Relaxed structures: Pnma CaTiO3(010) on P42/nmc HfO2(100)

2 cells of CaTiO3(010) on 3 of HfO2(100), with [001] along [001]; the film is strained by −1.8% and −3.9% in the plane and +2.2% along its normal. The learned potential PET-MAD placed the film on the substrate, for up to three pairs of terminations. DFT then relaxed up to 6 Å on each side of the interface, with the rest of the substrate held and the rest of the film rigid, and the same atoms of each slab alone.

The strained slab of Pnma CaTiO3(010) alone (20 Ca, 60 O and 20 Ti atoms), relaxed in r2SCAN+rVV10:
100
Lattice="0 5.1523 0 -10.6927 0 0 0 0 32" pbc="T T F"
O -9.449 1.932 7.103
O -4.103 1.932 7.103
O -6.776 2.436 7.102
O -1.43 2.436 7.102
Ti -7.785 1 7.507
Ti -2.439 1 7.507
Ti -10.459 3.369 7.508
Ti -5.112 3.369 7.508
O -9.054 4.583 7.692
O -3.708 4.583 7.692
O -6.382 4.936 7.693
O -1.036 4.936 7.693
Ca -10.307 0.782 9.239
Ca -4.961 0.782 9.238
Ca -7.634 3.588 9.24
Ca -2.288 3.588 9.24
O -7.94 1.305 9.348
O -2.594 1.304 9.348
O -10.613 3.064 9.348
O -5.267 3.064 9.348
O -8.927 4.497 10.97
O -3.58 4.497 10.97
O -6.254 5.023 10.968
O -0.907 5.023 10.968
Ti -7.877 0.895 11.299
Ti -2.53 0.895 11.299
Ti -10.55 3.476 11.297
Ti -5.203 3.476 11.297
O -9.434 1.93 11.605
O -4.088 1.93 11.605
O -6.761 2.437 11.605
O -1.414 2.437 11.605
O -7.761 0.529 13.22
O -2.414 0.529 13.22
Ca -5.423 0.956 13.22
Ca -0.077 0.956 13.22
Ca -8.098 3.416 13.218
Ca -2.752 3.416 13.218
O -10.436 3.838 13.22
O -5.09 3.838 13.22
O -9.452 1.928 14.869
O -4.106 1.928 14.869
O -6.777 2.446 14.869
O -1.43 2.446 14.869
Ti -7.861 0.901 15.166
Ti -2.515 0.901 15.166
Ti -10.532 3.479 15.166
Ti -5.186 3.479 15.166
O -8.942 4.506 15.463
O -3.596 4.506 15.463
O -6.268 5.026 15.467
O -0.922 5.026 15.467
Ca -10.298 0.848 17.114
Ca -4.951 0.848 17.114
O -7.96 1.272 17.115
O -2.614 1.272 17.115
O -10.628 3.118 17.114
O -5.282 3.118 17.114
Ca -7.621 3.538 17.113
Ca -2.275 3.538 17.113
O -8.942 4.507 18.765
O -3.595 4.507 18.765
O -6.268 5.025 18.763
O -0.921 5.025 18.763
Ti -7.86 0.9 19.063
Ti -2.514 0.9 19.063
Ti -10.533 3.478 19.06
Ti -5.187 3.478 19.06
O -9.451 1.929 19.361
O -4.105 1.929 19.361
O -6.775 2.445 19.362
O -1.429 2.445 19.362
O -7.77 0.561 20.989
O -2.423 0.561 20.989
Ca -5.423 0.944 20.981
Ca -0.076 0.944 20.981
Ca -8.095 3.434 20.98
Ca -2.749 3.434 20.98
O -10.443 3.817 20.989
O -5.096 3.817 20.989
O -9.502 1.887 22.709
O -4.156 1.887 22.709
O -6.829 2.49 22.709
O -1.483 2.49 22.709
Ti -7.846 0.894 22.977
Ti -2.5 0.894 22.977
Ti -10.518 3.485 22.975
Ti -5.172 3.485 22.975
O -8.905 4.462 23.171
O -3.559 4.462 23.171
O -6.232 5.068 23.173
O -0.886 5.068 23.173
Ca -10.303 0.949 24.732
Ca -4.956 0.949 24.732
Ca -7.628 3.429 24.729
Ca -2.282 3.429 24.729
O -7.967 1.151 24.889
O -2.62 1.151 24.889
O -10.638 3.23 24.889
O -5.292 3.23 24.889

The interface (20 Ca, 33 Hf, 126 O and 20 Ti atoms), relaxed in r2SCAN+rVV10:
199
Lattice="0 5.1523 0 -10.6927 0 0 0 0 51.2" pbc="T T F"
O -8.911 0.911 6.54
O -5.347 0.911 6.54
O -1.782 0.911 6.54
O -8.912 3.343 6.606
O -5.348 3.343 6.606
O -1.783 3.343 6.606
Hf -7.129 2.046 6.88
Hf -3.565 2.046 6.88
Hf -0.001 2.046 6.88
Hf -8.91 4.676 8.145
Hf -5.346 4.676 8.145
Hf -1.782 4.676 8.145
O -10.692 0.693 8.392
O -7.127 0.693 8.392
O -3.563 0.693 8.392
O -7.129 3.313 8.439
O -3.565 3.313 8.439
O -0.001 3.313 8.439
O -8.912 4.135 10.206
O -5.348 4.135 10.206
O -1.784 4.135 10.206
O -8.91 1.568 10.362
O -5.346 1.568 10.362
O -1.782 1.568 10.362
Hf -10.691 2.522 10.372
Hf -7.126 2.522 10.372
Hf -3.562 2.522 10.372
Hf -8.911 0 12.045
Hf -5.346 0 12.045
Hf -1.782 0 12.045
O -7.128 1.038 12.045
O -3.564 1.038 12.045
O 0 1.038 12.045
O -7.128 3.615 12.045
O -3.564 3.615 12.045
O 0 3.615 12.045
O -8.911 1.538 13.827
O -5.346 1.538 13.827
O -1.782 1.538 13.827
Hf -7.128 2.576 13.827
Hf -3.564 2.576 13.827
Hf 0 2.576 13.827
O -8.911 4.114 13.827
O -5.346 4.114 13.827
O -1.782 4.114 13.827
Hf -8.911 0 15.609
Hf -5.346 0 15.609
Hf -1.782 0 15.609
O -7.128 1.038 15.609
O -3.564 1.038 15.609
O 0 1.038 15.609
O -7.128 3.615 15.609
O -3.564 3.615 15.609
O 0 3.615 15.609
O -8.911 1.538 17.391
O -5.346 1.538 17.391
O -1.782 1.538 17.391
Hf -7.128 2.576 17.391
Hf -3.564 2.576 17.391
Hf 0 2.576 17.391
O -8.911 4.114 17.391
O -5.346 4.114 17.391
O -1.782 4.114 17.391
Hf -8.911 0 19.173
Hf -5.346 0 19.173
Hf -1.782 0 19.173
O -7.128 1.038 19.173
O -3.564 1.038 19.173
O 0 1.038 19.173
O -7.128 3.615 19.173
O -3.564 3.615 19.173
O 0 3.615 19.173
O -5.361 1.59 20.839
O -8.882 1.578 20.914
Hf -3.58 2.504 20.851
Hf -7.119 2.575 20.885
O -1.784 1.515 20.971
Hf -10.64 2.551 20.953
O -1.73 4.078 20.971
O -8.949 4.171 21.022
O -5.399 4.176 20.983
O -3.653 3.476 22.649
O -3.63 0.878 22.701
O -0.005 0.962 22.701
O -7.158 3.475 22.726
Hf -1.747 5.011 22.789
O -7.071 0.909 22.88
O -10.596 3.613 22.888
Hf -5.384 4.815 22.982
Hf -8.841 4.975 23.032
Hf -3.591 2.254 24.222
Hf -0.269 2.413 24.441
O -1.83 1.123 24.522
Hf -7.118 2.282 24.473
O -5.35 3.5 24.543
O -2.012 3.683 24.457
O -9.075 1.436 24.561
O -5.221 1.032 24.78
O -8.199 4.072 24.832
O -10.662 3.189 26.247
O -7.148 1.952 26.648
Ca -1.966 4.288 26.698
Ca -6.86 4.377 26.72
Ca -9.455 1.447 26.874
O -2.544 1.912 26.934
O -4.547 3.987 27.019
Ca -4.791 1.669 27.063
O -0.398 0.454 28.197
O -8.41 5.122 28.318
Ti -2.059 1.609 28.649
O -5.793 0.503 28.671
Ti -4.564 4.161 28.82
O -2.953 5.109 28.756
Ti -7.332 1.586 28.861
O -8.961 2.584 28.923
Ti -10.071 4.189 28.858
O -6.239 3.068 29.044
O -0.88 3.076 29.098
O -3.605 2.567 29.253
O -7.341 1.255 30.737
Ca -7.477 4.112 30.717
O -9.884 4.55 30.669
O -1.826 1.212 30.828
Ca -4.898 1.622 30.823
Ca -10.288 1.699 30.755
Ca -2.256 4.101 30.788
O -4.637 4.523 30.841
O -8.931 2.619 32.418
O -3.585 2.619 32.418
O -6.255 3.137 32.418
O -0.909 3.137 32.418
Ti -7.339 1.592 32.715
Ti -1.993 1.592 32.715
Ti -10.011 4.17 32.715
Ti -4.664 4.17 32.715
O -8.421 0.045 33.012
O -3.074 0.045 33.012
O -5.747 0.564 33.016
O -0.4 0.564 33.016
Ca -9.776 1.539 34.663
Ca -4.43 1.539 34.663
O -7.439 1.962 34.664
O -2.093 1.962 34.664
O -10.107 3.809 34.663
O -4.761 3.809 34.663
Ca -7.1 4.229 34.662
Ca -1.753 4.229 34.662
O -8.42 0.045 36.314
O -3.074 0.045 36.314
O -5.746 0.564 36.312
O -0.4 0.564 36.312
Ti -7.339 1.591 36.611
Ti -1.993 1.591 36.611
Ti -10.012 4.169 36.609
Ti -4.665 4.169 36.609
O -8.93 2.619 36.91
O -3.583 2.619 36.91
O -6.254 3.136 36.911
O -0.907 3.136 36.911
O -7.239 1.22 38.559
O -1.893 1.22 38.559
Ca -10.248 1.647 38.559
Ca -4.902 1.647 38.559
Ca -7.577 4.107 38.557
Ca -2.231 4.107 38.557
O -9.915 4.529 38.558
O -4.569 4.529 38.558
O -8.911 2.626 40.174
O -3.565 2.626 40.174
O -6.239 3.126 40.173
O -0.892 3.126 40.173
Ti -7.355 1.583 40.468
Ti -2.009 1.583 40.468
Ti -10.029 4.169 40.468
Ti -4.682 4.169 40.468
O -8.412 0.04 40.8
O -3.065 0.04 40.8
O -5.738 0.561 40.802
O -0.392 0.561 40.802
O -7.423 1.991 42.42
O -2.077 1.991 42.42
O -10.097 3.761 42.419
O -4.751 3.761 42.419
Ca -9.791 1.476 42.526
Ca -4.445 1.476 42.526
Ca -7.119 4.277 42.525
Ca -1.772 4.277 42.525
O -8.534 0.12 44.085
O -3.188 0.12 44.085
O -5.861 0.477 44.085
O -0.515 0.477 44.085
Ti -7.265 1.691 44.259
Ti -1.918 1.691 44.259
Ti -9.938 4.062 44.258
Ti -4.592 4.062 44.258
O -8.928 2.623 44.662
O -3.582 2.623 44.662
O -6.254 3.126 44.666
O -0.907 3.126 44.666

The strained slab of Pnma CaTiO3(010) alone (20 Ca, 60 O and 20 Ti atoms), relaxed in r2SCAN+rVV10:
100
Lattice="0 5.1523 0 -10.6927 0 0 0 0 32" pbc="T T F"
O -7.439 1.831 7.098
O -2.099 1.829 7.099
O -10.118 3.915 7.098
O -4.766 3.918 7.099
Ca -9.776 1.631 7.262
Ca -4.437 1.632 7.263
Ca -7.103 4.116 7.263
Ca -1.764 4.114 7.262
O -5.705 0.605 8.826
O -0.357 0.607 8.824
O -8.379 5.142 8.822
O -3.03 5.139 8.828
Ti -7.322 1.577 9.018
Ti -1.976 1.577 9.017
Ti -9.997 4.169 9.016
Ti -4.648 4.169 9.02
O -8.986 2.569 9.28
O -3.641 2.567 9.281
O -6.313 3.179 9.281
O -0.968 3.18 9.28
O -7.255 1.247 10.999
O -1.907 1.248 11
Ca -10.253 1.632 11.016
Ca -4.906 1.632 11.017
Ca -7.58 4.114 11.016
Ca -2.23 4.115 11.017
O -9.928 4.499 10.999
O -4.581 4.499 11
O -8.933 2.612 12.641
O -3.587 2.612 12.641
O -6.258 3.13 12.641
O -0.911 3.13 12.641
Ti -7.342 1.585 12.938
Ti -1.996 1.585 12.938
Ti -10.013 4.163 12.938
Ti -4.667 4.163 12.938
O -8.423 0.038 13.235
O -3.077 0.038 13.235
O -5.749 0.558 13.239
O -0.403 0.558 13.239
Ca -9.779 1.532 14.886
Ca -4.432 1.532 14.886
O -7.441 1.956 14.887
O -2.095 1.956 14.887
O -10.109 3.802 14.887
O -4.763 3.802 14.887
Ca -7.102 4.222 14.886
Ca -1.756 4.222 14.886
O -8.422 0.038 16.538
O -3.076 0.038 16.538
O -5.749 0.557 16.535
O -0.402 0.557 16.535
Ti -7.341 1.585 16.835
Ti -1.995 1.585 16.835
Ti -10.014 4.162 16.833
Ti -4.668 4.162 16.833
O -8.932 2.613 17.133
O -3.586 2.613 17.133
O -6.256 3.129 17.134
O -0.91 3.129 17.134
O -7.242 1.213 18.782
O -1.895 1.213 18.782
Ca -10.251 1.64 18.782
Ca -4.904 1.64 18.782
Ca -7.579 4.1 18.78
Ca -2.233 4.1 18.78
O -9.917 4.522 18.782
O -4.571 4.522 18.782
O -8.914 2.619 20.397
O -3.567 2.619 20.397
O -6.241 3.119 20.396
O -0.895 3.119 20.396
Ti -7.358 1.576 20.691
Ti -2.011 1.576 20.691
Ti -10.031 4.163 20.692
Ti -4.685 4.163 20.692
O -8.414 0.033 21.023
O -3.068 0.033 21.023
O -5.74 0.554 21.025
O -0.394 0.554 21.025
O -7.426 1.984 22.643
O -2.08 1.984 22.643
O -10.099 3.754 22.643
O -4.753 3.754 22.643
Ca -9.794 1.469 22.749
Ca -4.447 1.469 22.749
Ca -7.121 4.271 22.748
Ca -1.775 4.271 22.748
O -8.537 0.113 24.309
O -3.19 0.113 24.309
O -5.864 0.47 24.308
O -0.517 0.47 24.308
Ti -7.267 1.685 24.483
Ti -1.921 1.685 24.483
Ti -9.941 4.056 24.481
Ti -4.594 4.056 24.481
O -8.931 2.616 24.885
O -3.585 2.616 24.885
O -6.256 3.12 24.889
O -0.91 3.12 24.889
